Relaxed crystal structures

YScN2 (R-3m), relaxed in r2SCAN+rVV10:
{"group": "R-3m", "cell": {"a": 3.319, "c": 16.254}, "sites": [["Y", "3a", 0, 0, 0], ["Sc", "3b", 0, 0, 0.5], ["N", "6c", 0, 0, 0.2451]]}

SrHfN2 (R-3m), relaxed in r2SCAN+rVV10:
{"group": "R-3m", "cell": {"a": 3.331, "c": 17.667}, "sites": [["Sr", "3a", 0, 0, 0], ["Hf", "3b", 0, 0, 0.5], ["N", "6c", 0, 0, 0.2329]]}

BaHfN2 (P4/nmm), relaxed in r2SCAN+rVV10:
{"group": "P4/nmm", "origin": 2, "cell": {"a": 4.123, "c": 8.343}, "sites": [["Ba", "2c", 0.25, 0.25, 0.8482], ["Hf", "2c", 0.25, 0.25, 0.4144], ["N", "2b", 0.75, 0.25, 0.5], ["N", "2c", 0.25, 0.25, 0.1778]]}

LaAlN2 (P4/nmm), relaxed in r2SCAN+rVV10:
{"group": "P4/nmm", "origin": 2, "cell": {"a": 3.779, "c": 7.352}, "sites": [["La", "2c", 0.25, 0.25, 0.824], ["Al", "2c", 0.25, 0.25, 0.4185], ["N", "2b", 0.75, 0.25, 0.5], ["N", "2c", 0.25, 0.25, 0.1536]]}

KTaN2 (P4/nmm), relaxed in r2SCAN+rVV10:
{"group": "P4/nmm", "origin": 2, "cell": {"a": 3.978, "c": 8.464}, "sites": [["K", "2c", 0.25, 0.25, 0.8671], ["Ta", "2c", 0.25, 0.25, 0.4129], ["N", "2b", 0.75, 0.25, 0.5], ["N", "2c", 0.25, 0.25, 0.2028]]}

BaSnN2 (Cmce), relaxed in r2SCAN+rVV10:
{"group": "Cmce", "cell": {"a": 6.155, "b": 12.792, "c": 7.865}, "sites": [["Ba", "8f", 0, 0.321, 0.0821], ["Sn", "8f", 0, 0.063, 0.1523], ["N", "8f", 0, 0.0983, 0.8896], ["N", "8e", 0.25, 0.1502, 0.25]]}

BaTiN2 (Cmce), relaxed in r2SCAN+rVV10:
{"group": "Cmce", "cell": {"a": 5.943, "b": 12.183, "c": 7.761}, "sites": [["Ba", "8f", 0, 0.3281, 0.0689], ["Ti", "8f", 0, 0.0617, 0.1444], ["N", "8f", 0, 0.0962, 0.9058], ["N", "8e", 0.25, 0.1306, 0.25]]}

BaTiN2 (Pbca), relaxed in r2SCAN+rVV10:
{"group": "Pbca", "cell": {"a": 6.014, "b": 12.222, "c": 7.707}, "sites": [["Ba", "8c", 0.0487, 0.1722, 0.0721], ["Ti", "8c", 0.0288, 0.0613, 0.6444], ["N", "8c", 0.0155, 0.5951, 0.0941], ["N", "8c", 0.2026, 0.627, 0.7249]]}

KVN2 (Cmce), relaxed in r2SCAN+rVV10:
{"group": "Cmce", "cell": {"a": 5.84, "b": 11.745, "c": 7.8}, "sites": [["K", "8f", 0, 0.3331, 0.0651], ["V", "8f", 0, 0.0553, 0.1422], ["N", "8f", 0, 0.0927, 0.9181], ["N", "8e", 0.25, 0.106, 0.25]]}

BaTiN2 (Pbca), relaxed in r2SCAN+rVV10:
{"group": "Pbca", "cell": {"a": 5.723, "b": 11.496, "c": 16.333}, "sites": [["Ba", "8c", 0.1787, 0.2379, 0.1848], ["Ba", "8c", 0.2538, -0.0079, 0.0633], ["Ti", "8c", 0.2054, 0.236, 0.4363], ["Ti", "8c", 0.252, 0.5054, 0.811], ["N", "8c", 0.0662, 0.5297, 0.2163], ["N", "8c", 0.104, 0.7058, 0.0253], ["N", "8c", 0.1573, 0.5918, 0.4012], ["N", "8c", 0.2024, 0.1647, 0.8423]]}

BaTiN2 (P21/c), relaxed in r2SCAN+rVV10:
{"group": "P2_1/c", "cell": {"a": 6.542, "b": 7.743, "c": 6.022, "beta": 111.64}, "sites": [["Ba", "4e", 0.3429, 0.0718, 0.1848], ["Ti", "4e", 0.1214, 0.6443, 0.0791], ["N", "4e", 0.1924, 0.0926, 0.5614], ["N", "4e", 0.2505, 0.722, 0.4017]]}

BaHfN2 (P63/mmc), relaxed in r2SCAN+rVV10:
{"group": "P6_3/mmc", "cell": {"a": 3.363, "c": 12.479}, "sites": [["Ba", "2c", "1/3", "2/3", 0.25], ["Hf", "2a", 0, 0, 0], ["N", "4f", "1/3", "2/3", 0.5925]]}

BaHfN2 (P21/c), relaxed in r2SCAN+rVV10:
{"group": "P2_1/c", "cell": {"a": 6.9, "b": 7.641, "c": 6.387, "beta": 107.1}, "sites": [["Ba", "4e", 0.3523, 0.092, 0.1969], ["Hf", "4e", 0.1324, 0.6469, 0.1017], ["N", "4e", 0.178, 0.1057, 0.5249], ["N", "4e", 0.269, 0.697, 0.4289]]}
